Relaxed structures: amorphous Al60Y33Si7 oxide

A learned potential made each cell by melting and quenching, and DFT then relaxed it at 0 K.

A cell of the glass, with its volume free (Al23O60Si3Y13), relaxed in r2SCAN+rVV10:
99
Lattice="10.7352 0 0 0 10.7352 0 0 0 10.7352" pbc="T T T"
O 0.821 2.898 0.019
Y 9.596 1.877 0.49
O 5.766 4.125 0.657
Al 7.611 4.554 0.742
O 9.504 4.96 0.702
O 3.88 5.817 0.91
O 8.474 10.564 0.902
O 2.824 0.981 0.965
O 10.005 8.156 1.014
O 7.904 2.907 1.322
Al 1.724 2.355 1.462
Y 0.575 5.635 1.633
O 3.814 8.908 1.636
O 5.444 0.569 1.668
Y 5.76 7.167 1.689
O 6.655 8.98 1.974
Al 3.871 10.671 1.969
O 7.349 5.658 2.14
O 0.5 1.286 2.22
O 1.851 3.881 2.298
Y 6.223 2.346 2.541
Al 7.86 10.088 2.494
Al 10.175 8.266 2.692
O 0.99 9.041 3.007
Y 3.628 4.829 3.136
Al 1.152 0.029 3.249
O 10.247 6.65 3.302
O 7.614 0.821 3.383
O 2.979 0.053 3.535
O 4.279 2.795 3.541
O 2.102 6.357 3.451
O 8.841 9.048 3.539
Si 7.668 5.341 3.691
O 4.905 6.637 3.655
Y 3.114 8.262 3.684
O 8.981 4.46 3.935
O 6.461 4.356 4.252
O 7.508 6.759 4.519
O 0.5 0.009 4.87
Al 7.917 1.008 5.073
Y 0.626 6.428 5.091
Y 3.769 1.549 5.179
Al 8.244 8.426 5.165
O 9.45 1.915 5.326
Al 5.754 6.846 5.306
Al 9.368 3.69 5.407
O 6.527 1.982 5.576
O 4.42 8.116 5.579
O 1.849 8.293 5.723
O 1.773 2.205 5.813
O 8.098 10.161 5.773
O 0.139 4.493 5.85
O 9.871 8.142 5.929
Al 0.45 9.326 5.909
Al 6.332 3.794 5.984
Al 0.249 1.259 6.12
O 3.037 5.737 6.253
O 6.788 8.043 6.391
O 4.586 10.713 6.431
O 5.71 5.511 6.574
O 8.11 3.83 6.699
Al 1.201 3.533 6.831
Al 3.087 7.453 6.804
O 4.763 3.192 6.874
Al 5.295 9.138 6.888
O 0.291 10.497 7.26
Al 4.013 4.757 7.417
O 10.621 2.485 7.48
Y 5.788 1.212 7.801
Al 8.905 2.711 7.917
Y 8.632 9.903 7.902
O 4.368 7.971 7.991
O 7.989 1.254 8.065
O 2.312 3.994 8.072
O 1.906 7.252 8.165
O 6.373 9.833 8.173
O 10.235 6.041 8.655
Y 6.471 7.009 8.656
O 2.022 1.278 8.953
Al 0.908 10.389 8.984
O 4.586 5.326 9.109
Si 0.6 7.134 9.118
O 10.688 8.649 9.12
Al 2.007 2.974 9.476
O 9.037 3.378 9.472
O 4.865 0.659 9.685
Al 9.251 5.099 9.714
O 8.08 8.73 9.659
O 2.396 9.691 9.731
O 10.172 0.135 9.851
O 7.542 5.572 9.913
Al 3.196 0.508 10.016
Y 3.315 7.719 10.088
O 5.506 7.892 10.375
O 3.401 3.385 10.47
O 1.314 6.686 10.529
Si 4.424 4.622 10.618
Al 9.488 9.305 10.603
Y 6.348 9.946 10.628

A cell of the glass, with its volume free (Al25O63Si3Y13), relaxed in r2SCAN+rVV10:
104
Lattice="10.7798 0 0 0 10.7798 0 0 0 10.7798" pbc="T T T"
O 0.936 7.894 0.067
Al 7.845 3.316 0.185
Al 3.079 1.538 0.313
O 5.203 4.432 0.326
O 9.536 2.653 0.441
Y 7.039 6.204 0.401
Al 10.667 6.563 0.48
Al 7.98 9.499 0.468
Y 4.308 8.952 0.905
Y 0.722 9.865 0.947
O 6.313 10.123 0.929
O 6.778 2.016 1.043
Al 5.219 2.78 1.217
Al 3.567 4.667 1.194
O 2.583 3.085 1.274
O 9.175 6.588 1.448
O 0.379 5.114 1.554
O 7.759 4.398 1.677
O 5.6 7.342 1.671
O 9.272 9.437 1.67
O 4.252 1.206 1.905
Si 9.755 1.955 1.875
O 0.213 0.943 2.015
O 2.513 9.095 2.153
Al 9.359 4.847 2.322
O 3.108 5.972 2.257
O 8.549 1.134 2.642
O 4.652 3.866 2.605
Al 1.522 5.592 2.871
Y 6.334 0.298 3.04
O 9.955 3.171 2.973
Y 5.238 6.063 3.383
O 0.778 7.05 3.407
Y 9.247 7.686 3.409
Al 9.54 10.57 3.372
Y 3.178 2.358 3.467
Al 1.655 8.538 3.538
O 0.136 9.465 3.73
O 9.319 5.47 3.946
O 8.066 9.745 3.994
O 1.788 4.329 4.053
O 5.323 9.529 4.325
O 5.394 1.882 4.404
O 7.04 7.01 4.375
Al 9.462 2.426 4.543
O 9.981 0.787 4.844
O 7.839 2.974 4.912
O 2.44 9.012 5.016
O 2.336 1.187 5.126
O 4.195 6.894 5.095
Si 6.274 2.842 5.342
O 5.784 4.428 5.331
Al 4.113 8.668 5.298
Al 0.966 4.372 5.594
Y 7.992 5.458 5.598
O 9.265 7.614 5.639
Y 7.048 8.847 5.681
O 10.462 3.202 5.784
Y 0.886 10.324 5.833
O 0.456 5.852 6.345
O 2.336 3.675 6.525
Y 3.97 5.14 6.498
Al 2.516 1.931 6.691
Si 10.37 7.16 6.725
O 6.301 2.295 6.903
O 4.773 9.054 6.937
O 0.549 8.344 7.212
O 0.988 1.27 7.414
Al 10.45 2.433 7.381
O 8.386 4.219 7.411
O 6.712 7.433 7.467
O 3.821 1.3 7.63
O 8.539 9.475 7.719
O 9.025 1.476 7.781
Al 7.724 2.693 7.877
O 9.288 6.673 7.921
O 3.607 6.617 7.972
O 2.391 9.987 8.067
Al 4.206 10.274 8.193
O 4.683 3.939 8.264
Al 5.092 7.644 8.307
Al 8.098 7.939 8.435
Al 5.114 2.174 8.546
O 10.632 3.636 8.559
Al 9.454 4.993 8.73
Al 9.165 10.748 8.763
O 5.656 0.303 8.888
Y 1.99 7.896 8.874
Al 1.554 0.441 9.07
O 6.981 2.47 9.436
O 4.224 8.788 9.441
O 10.762 10.527 9.517
Al 4.478 5.108 9.557
O 5.574 6.472 9.569
O 10.757 5.757 9.746
O 1.935 2.021 9.755
O 8.221 4.757 9.963
O 8.147 0.113 10.18
O 7.931 8.087 10.174
Al 6.484 0.842 10.386
O 4.64 2.003 10.366
Y 1.02 3.855 10.403
O 2.882 5.173 10.353
O 2.545 10.639 10.698

A cell of the glass, with its volume free (Al23O60Si3Y13), relaxed in r2SCAN+rVV10:
99
Lattice="10.6485 0 0 0 10.6485 0 0 0 10.6485" pbc="T T T"
Al 5.478 2.54 0.121
Al 2.859 0.883 0.162
O 3.718 2.44 0.414
O 8.499 3.224 0.682
O 5 5.95 0.838
Al 4.912 7.712 0.769
O 10.116 0.368 0.924
Al 9.78 2.045 1.234
Y 7.768 9.055 1.348
O 0.549 2.976 1.721
O 5.966 3.317 1.662
Al 1.23 6.316 1.672
O 2.596 0.281 1.786
O 2.2 4.838 1.934
O 10.188 6.075 1.855
O 5.645 8.311 2.24
Y 0.704 9.674 2.233
Al 7.585 3.176 2.296
O 7.679 6.749 2.382
O 1.762 7.718 2.517
Y 4.371 4.594 2.646
O 8.725 1.8 2.658
O 6.867 10.457 2.709
O 9.336 8.971 2.83
Si 9.002 5.952 2.909
Al 1.528 3.518 3.14
O 8.622 4.382 3.115
Al 6.112 6.817 3.284
O 4.325 6.585 3.656
Al 5.865 9.448 3.819
Al 7.716 0.824 3.881
Y 3.033 0.862 3.873
O 3.195 3.207 3.868
O 6.937 2.437 4.11
O 6.205 5.151 4.147
O 1.054 2.001 4.203
O 4.247 9.774 4.236
O 1.532 9.905 4.297
O 9.471 6.55 4.403
Y 2.863 8.065 4.434
Y 9.715 2.779 4.501
O 0.712 4.494 4.517
O 6.564 7.92 4.61
O 9.224 0.53 4.852
Y 8.719 8.74 4.855
Al 6.718 3.802 5.142
O 6.848 10.412 5.118
Al 0.157 5.942 5.39
O 8.379 4.035 5.75
O 1.578 6.801 5.845
Y 0.493 0.273 5.972
Y 2.141 3.388 6.203
Y 5.589 6.411 6.17
O 10.287 8.754 6.288
O 2.559 1.184 6.352
O 3.67 5.073 6.505
O 10.448 2.361 6.712
O 5.942 3.99 6.652
O 3.908 7.768 6.674
Al 6.605 10.561 6.828
O 10.188 5.396 7.02
Si 8.605 4.927 7.069
O 7.702 6.248 7.107
Al 2.724 6.464 7.188
O 5.005 0.285 7.315
O 6.656 8.9 7.466
O 7.784 0.959 7.671
Al 3.59 1.159 7.819
Al 9.143 2.163 7.85
Al 4.724 4.214 7.902
Al 0.278 8.63 7.894
O 3.493 2.909 8.053
O 0.289 10.341 8.212
O 8.483 3.812 8.297
O 1.899 5.28 8.296
O 1.963 8.025 8.414
O 5.097 6.03 8.474
Y 4.61 8.968 8.491
Al 0.356 5.881 8.848
O 10.068 7.381 8.783
Y 7.844 7.731 8.86
O 3.447 0.14 9.295
Al 7.832 0.601 9.494
O 9.401 1.53 9.478
O 5.561 3.819 9.545
Al 0.133 0.283 9.888
O 10.445 4.584 9.866
O 8.376 9.638 9.911
Al 8.722 4.359 10.049
Al 5.874 5.503 9.997
O 7.638 5.74 10.041
O 1.376 1.584 10.081
Si 1.969 8.095 10.089
O 6.101 8.158 10.203
O 6.444 1.155 10.34
Y 1.807 3.661 10.468
O 3.512 8.266 10.527
O 1.411 6.63 10.556
O 1.039 9.322 10.553

A cell of the glass, with its volume free (Al24O61Si2Y14), relaxed in r2SCAN+rVV10:
101
Lattice="10.7491 0 0 0 10.7491 0 0 0 10.7491" pbc="T T T"
Al 5.898 5.284 0.107
O 6.947 9.588 0.213
Al 2.367 9.29 0.524
Al 3.454 1.228 0.663
O 3.831 10.247 0.739
O 9.118 4.543 0.78
O 2.949 7.693 0.934
O 9.242 0.23 0.965
O 1.266 4.154 1.143
O 0.034 6.459 1.133
O 6.427 6.488 1.289
Y 5.133 8.365 1.278
O 5.916 4.04 1.387
Al 6.851 2.56 1.638
Al 8.051 9.693 1.588
O 8.822 8.089 1.656
Al 10.547 4.826 1.833
O 1.237 9.827 1.756
O 3.126 1.717 2.323
Al 9.507 1.007 2.521
O 5.783 1.588 2.614
Y 0.105 8.164 2.639
O 8.273 2.317 2.697
Al 5.553 5.241 2.678
O 6.582 9.201 2.749
O 4.686 6.746 3.126
O 0.178 1.549 3.349
Al 4.371 2.411 3.319
O 1.628 6.705 3.305
O 8.754 10.347 3.27
Y 2.105 0.029 3.605
O 10.205 4.611 3.552
Y 7.585 7.367 3.602
O 4.582 4.11 3.694
O 6.96 5.263 3.748
Al 3.179 7.276 3.807
Y 6.873 0.285 4.082
O 3.363 8.976 4.388
Y 8.319 3.744 4.462
O 9.652 7.353 4.513
O 0.621 9.376 4.476
O 4 1.601 4.85
Al 0.302 2.178 4.962
Y 0.845 5.623 5.007
O 6.963 1.978 5.549
O 1.427 3.494 5.47
O 3.037 6.69 5.534
O 6.634 7.27 5.526
Al 10.18 8.725 5.526
O 1.536 1.038 5.568
Y 5.299 5.355 5.62
O 5.871 10.067 5.711
Al 2.908 2.568 5.89
O 9.634 2.611 5.925
Al 3.268 8.399 6.101
O 8.942 9.751 6.175
O 7.338 4.374 6.415
O 3.938 3.859 6.518
Al 6.206 8.579 6.526
Y 5.27 1.059 6.797
O 10.611 5.274 7.006
O 0.103 7.832 7.003
Al 7.743 2.572 7.102
O 2.188 9.403 7.136
Al 1.828 0.402 7.204
O 4.632 8.161 7.197
O 3.16 1.577 7.448
Si 8.526 10.111 7.702
O 8.046 0.911 7.825
Si 10.128 6.567 7.828
Y 0.027 3.173 7.867
O 5.567 5.711 7.877
O 7.175 9.098 7.941
Al 7.341 5.149 8.035
O 0.491 1.031 8.065
O 6.09 2.681 8.181
O 8.556 6.507 8.191
O 8.633 3.588 8.384
Al 1.403 8.238 8.391
O 2.677 7.009 8.622
Al 4.466 6.955 8.634
Y 3.974 3.7 8.668
O 5.517 0.176 8.914
O 9.508 9.611 8.863
O 1.795 3.925 9.237
O 0.129 6.831 9.261
Al 6.208 9.421 9.417
Al 6.034 1.673 9.65
O 7.279 4.988 9.846
O 5.286 7.989 9.781
O 1.451 9.305 9.782
Y 10.688 0.232 10.068
O 10.253 2.61 10.112
O 4.292 5.438 10.129
Al 8.614 3.448 10.197
O 4.541 2.225 10.42
Al 1.17 2.985 10.628
Y 1.973 6.026 10.629
O 1.85 1.399 10.704
O 7.357 2.234 10.714
Y 8.877 6.672 10.733

A cell of the glass, with its volume free (Al24O60Si3Y12), relaxed in r2SCAN+rVV10:
99
Lattice="10.6047 0 0 0 10.6047 0 0 0 10.6047" pbc="T T T"
Al 4.063 4.277 0.002
O 2.598 6.014 0.086
Y 6.549 5.932 0.348
Al 1.775 2.575 0.382
Al 2.13 10.026 0.442
Si 8.016 0.355 0.533
Y 5.121 1.406 1.086
O 7.551 1.798 1.121
O 3.785 10.25 1.078
O 3.292 2.851 1.411
Y 9.342 3.863 1.428
O 4.805 4.956 1.497
O 0.553 2.466 1.578
Y 1.38 7.143 1.647
O 0.832 9.494 1.557
Al 4.688 8.78 1.725
O 8.631 10.044 1.683
O 6.294 7.579 2.045
O 7.876 5.553 2.063
O 3.349 7.759 2.203
Al 3.644 3.991 2.731
Al 9.975 9.243 2.66
O 0.168 5.396 2.947
O 2.668 5.515 2.934
Si 7.57 6.929 2.907
O 8.998 7.69 2.957
O 5.684 1.066 3.082
O 9.21 2.745 3.233
Y 7.806 1.036 3.542
O 4.734 9.219 3.484
Y 4.743 6.463 3.623
Y 0.654 1.62 3.702
O 0.644 8.045 3.724
O 2.022 3.392 3.921
Si 1.47 4.904 3.853
O 9.708 10.464 3.929
O 4.752 4.28 4.038
O 6.872 6.666 4.344
Al 10.17 6.641 4.386
Y 2.671 8.885 4.452
Al 5.201 10.586 4.465
Al 8.89 3.452 4.809
O 1.552 0.009 4.878
O 9.139 5.15 4.976
O 7.353 2.701 5.081
O 6.836 10.35 5.13
O 1.219 5.75 5.222
O 4.235 1.255 5.274
O 10.167 2.434 5.511
O 3.681 7.109 5.494
Y 5.317 3.058 5.675
O 9.39 7.633 5.665
Y 10.383 9.522 5.832
O 4.436 9.589 6.051
Y 7.918 6.286 6.368
Al 2.31 6.417 6.582
O 1.504 8.131 6.59
Al 4.066 0.593 6.946
O 3.67 4.744 6.895
Al 4.747 8.05 6.867
Al 6.814 10.271 6.876
O 5.839 6.67 6.99
Al 10.241 2.263 7.2
O 8.509 10.165 7.255
O 5.843 1.04 7.482
O 6.307 4.088 7.471
O 0.205 0.61 7.683
O 3.369 2.119 7.694
Al 5.107 5.306 7.752
O 1.084 2.842 7.878
Al 2.542 3.786 7.898
O 6.048 9.012 7.941
O 2.719 10.323 7.896
O 8.914 3.046 7.983
O 1.613 5.507 8.028
O 3.464 7.551 8.064
Al 1.961 8.737 8.213
Al 1.877 1.228 8.317
O 9.144 6.002 8.268
Al 9.614 10.286 8.578
O 10.471 8.763 8.705
Y 6.869 2.529 8.863
Al 9.224 4.423 9.026
Al 9.514 7.368 9.357
O 4.762 5.606 9.461
Al 6.421 8.82 9.644
Al 1.208 5.385 9.745
O 8.926 0.61 9.837
O 2.538 3.736 9.769
Al 3.629 7.202 9.835
O 7.841 7.785 9.893
O 2.314 8.582 10.007
O 1.833 0.989 10.139
O 5.223 2.983 10.145
O 10.603 4.117 10.1
O 7.894 4.307 10.177
O 0.061 6.654 10.469
O 5.062 8.044 10.532
O 6.565 10.352 10.562

A cell of the glass, with its volume free (Al23O60Si3Y13), relaxed in r2SCAN+rVV10:
99
Lattice="10.7117 0 0 0 10.7117 0 0 0 10.7117" pbc="T T T"
O 6.272 0.79 0.057
O 9.125 5.061 0.207
O 7.978 9.246 0.348
O 4.916 9.269 0.346
Y 10.113 3.123 0.574
O 3.601 5.873 0.609
Al 1.063 0.12 0.836
O 7.484 3.203 0.949
Al 4.455 4.454 1.029
O 10.323 7.776 1.086
Al 7.53 5.07 1.16
O 2.35 9.703 1.18
Al 7.269 10.641 1.172
O 8.579 1.008 1.762
O 7.567 6.861 1.916
Y 2.237 7.434 1.93
Al 4.653 9.645 2.04
O 5.773 4.795 2.17
O 3.547 3.488 2.287
O 0.445 0.605 2.373
Al 9.137 7.668 2.413
O 0.256 4.116 2.579
O 4.298 7.995 2.576
O 6.293 10.205 2.635
Al 7.889 2.481 2.69
O 8.435 4.242 2.9
O 3.923 0.169 3.084
O 6.21 2.251 3.14
Al 1.97 3.91 3.052
O 8.955 9.304 3.141
Al 9.608 0.314 3.155
O 2.478 5.59 3.35
Al 5.007 3.532 3.422
Y 5.893 6.874 3.429
Si 9.819 4.857 3.542
O 9.834 6.452 3.468
Y 1.921 10.572 3.82
Al 5.301 0.904 3.9
O 1.637 8.427 3.875
O 8.88 1.728 4.063
O 1.7 2.863 4.421
O 5.104 5.015 4.578
O 4.375 2.37 4.733
O 10.476 10.671 4.847
Al 3.124 5.77 4.94
Y 7.791 9.717 5.016
O 9.977 4.398 5.114
O 6.632 7.965 5.133
O 5.967 0.16 5.345
O 3.719 7.384 5.374
Al 1.962 7.868 5.504
Y 10.553 2.143 5.671
O 2.275 0.801 5.751
Al 2.863 2.542 5.826
O 1.633 6.16 5.895
O 3.413 4.384 6.116
Si 5.073 4.565 6.185
Al 10.666 9.866 6.435
O 9.254 8.83 6.504
O 6.057 3.436 6.694
O 1.536 9.101 6.653
Al 9.619 4.908 6.771
Y 5.198 8.068 6.919
O 1.422 3.173 7.059
O 5.414 5.821 7.117
Y 5.742 1.245 7.176
Al 1.722 4.938 7.218
O 8.376 6.048 7.167
Al 2.85 0.27 7.297
O 7.909 0.873 7.343
O 9.008 3.317 7.313
O 10.616 0.594 7.424
O 3.671 1.96 7.484
Al 8.573 7.741 7.689
O 4.291 10.023 7.653
O 0.145 5.422 7.866
Si 8.462 2.075 8.249
O 6.96 8.125 8.238
Y 6.952 4.894 8.387
O 2.831 5.069 8.592
O 2.069 0.325 8.858
O 7.092 2.713 8.972
O 4.384 7.52 9.024
Al 0.294 0.748 9.142
O 9.513 7.79 9.159
O 9.55 1.839 9.431
Y 2.579 2.928 9.379
Al 3.258 6.345 9.679
Y 3.217 9.29 9.751
Y 0.077 6.097 9.973
O 1.94 7.439 10.168
Y 6.36 7.826 10.331
O 10.676 10.143 10.319
O 4.702 3.261 10.444
O 1.064 4.198 10.449
O 6.529 5.607 10.378
Al 6.316 2.458 10.574
Al 9.589 8.82 10.555
O 1.12 1.643 10.651
